Relaxed structures: P63/mmc Mg(10-10) on I41/amd MoB(001)

3 cells of Mg(10-10) on 5 of MoB(001), with [1-210] along [010]; the film is strained by −0.9% and −0.9% in the plane and +0.7% along its normal. The learned potential PET-MAD placed the film on the substrate, for up to three pairs of terminations. DFT then relaxed up to 6 Å on each side of the interface, with the rest of the substrate held and the rest of the film rigid, and the same atoms of each slab alone.

The interface (B30Mg30Mo30), relaxed in r2SCAN+rVV10:
90
Lattice="3.115 0 0 0 15.5752 0 0 0 38.4" pbc="T T F"
B 1.558 0.004 6.911
B 1.558 3.119 6.911
B 1.558 6.234 6.911
B 1.558 9.349 6.911
B 1.558 12.464 6.911
Mo 3.115 1.559 7.24
Mo 3.115 4.674 7.24
Mo 3.115 7.789 7.24
Mo 3.115 10.904 7.24
Mo 3.115 14.019 7.24
Mo 1.557 0 9.141
Mo 1.557 3.115 9.141
Mo 1.557 6.23 9.141
Mo 1.557 9.345 9.141
Mo 1.557 12.46 9.141
B 3.113 1.557 9.773
B 3.113 4.672 9.773
B 3.113 7.787 9.773
B 3.113 10.902 9.773
B 3.113 14.017 9.773
B 1.556 1.558 10.844
B 1.556 4.673 10.844
B 1.556 7.788 10.844
B 1.556 10.903 10.844
B 1.556 14.018 10.844
Mo 3.114 0.002 11.544
Mo 3.114 3.117 11.544
Mo 3.114 6.232 11.544
Mo 3.114 9.347 11.544
Mo 3.114 12.462 11.544
Mo 1.556 1.559 13.296
Mo 1.556 4.689 13.324
Mo 1.556 7.761 13.307
Mo 1.556 10.932 13.307
Mo 1.556 14.005 13.324
B 3.114 0 14.027
B 3.114 3.118 14.028
B 3.114 9.347 13.991
B 3.114 6.227 14.077
B 3.114 12.467 14.077
B 3.114 1.559 15.06
B 3.114 4.67 15.118
B 3.114 7.785 15.081
B 3.114 10.909 15.081
B 3.114 14.024 15.117
Mo 1.556 0.03 15.726
Mo 1.556 3.088 15.727
Mo 1.556 9.347 15.674
Mo 1.556 6.243 15.801
Mo 1.556 12.451 15.8
Mo 3.113 4.704 17.681
Mo 3.113 7.8 17.695
Mo 3.113 10.895 17.695
Mo 3.113 13.99 17.682
Mo 3.114 1.56 17.803
B 1.556 9.347 17.805
B 1.556 0.008 17.902
B 1.556 3.111 17.905
B 1.556 6.246 18.165
B 1.556 12.448 18.163
Mg 1.552 4.012 19.994
Mg 1.551 9.353 20
Mg 1.552 14.697 19.994
Mg 3.11 6.592 20.28
Mg 3.11 12.114 20.277
Mg 3.107 1.567 20.795
Mg 3.108 4.169 22.582
Mg 3.108 9.357 22.572
Mg 3.108 14.544 22.583
Mg 1.55 6.758 23.293
Mg 1.55 11.956 23.293
Mg 1.55 1.57 23.466
Mg 1.55 4.165 25.267
Mg 1.55 9.357 25.267
Mg 1.55 14.549 25.267
Mg 3.108 1.569 26.18
Mg 3.108 6.761 26.18
Mg 3.108 11.953 26.18
Mg 3.106 4.166 28.03
Mg 3.106 9.358 28.03
Mg 3.106 14.549 28.03
Mg 1.547 1.568 28.902
Mg 1.547 6.76 28.902
Mg 1.547 11.952 28.902
Mg 1.545 4.164 30.817
Mg 1.545 9.355 30.817
Mg 1.545 14.547 30.817
Mg 3.103 1.568 31.608
Mg 3.103 6.759 31.608
Mg 3.103 11.951 31.608

The strained slab of P63/mmc Mg(10-10) alone (Mg30), relaxed in r2SCAN+rVV10:
30
Lattice="3.115 0 0 0 15.5752 0 0 0 25.6" pbc="T T F"
Mg 1.54 4.175 6.917
Mg 1.54 9.366 6.917
Mg 1.54 14.558 6.917
Mg 3.098 1.578 7.706
Mg 3.098 6.77 7.706
Mg 3.098 11.961 7.706
Mg 3.098 4.173 9.62
Mg 3.098 9.365 9.62
Mg 3.098 14.557 9.62
Mg 1.541 1.578 10.494
Mg 1.541 6.77 10.494
Mg 1.541 11.961 10.494
Mg 1.541 4.174 12.343
Mg 1.541 9.366 12.343
Mg 1.541 14.557 12.343
Mg 3.099 1.578 13.256
Mg 3.099 6.77 13.256
Mg 3.099 11.961 13.256
Mg 3.097 4.175 15.105
Mg 3.097 9.366 15.105
Mg 3.097 14.558 15.105
Mg 1.538 1.577 15.978
Mg 1.538 6.769 15.978
Mg 1.538 11.96 15.978
Mg 1.536 4.172 17.893
Mg 1.536 9.364 17.893
Mg 1.536 14.556 17.893
Mg 3.094 1.576 18.683
Mg 3.094 6.768 18.683
Mg 3.094 11.96 18.683
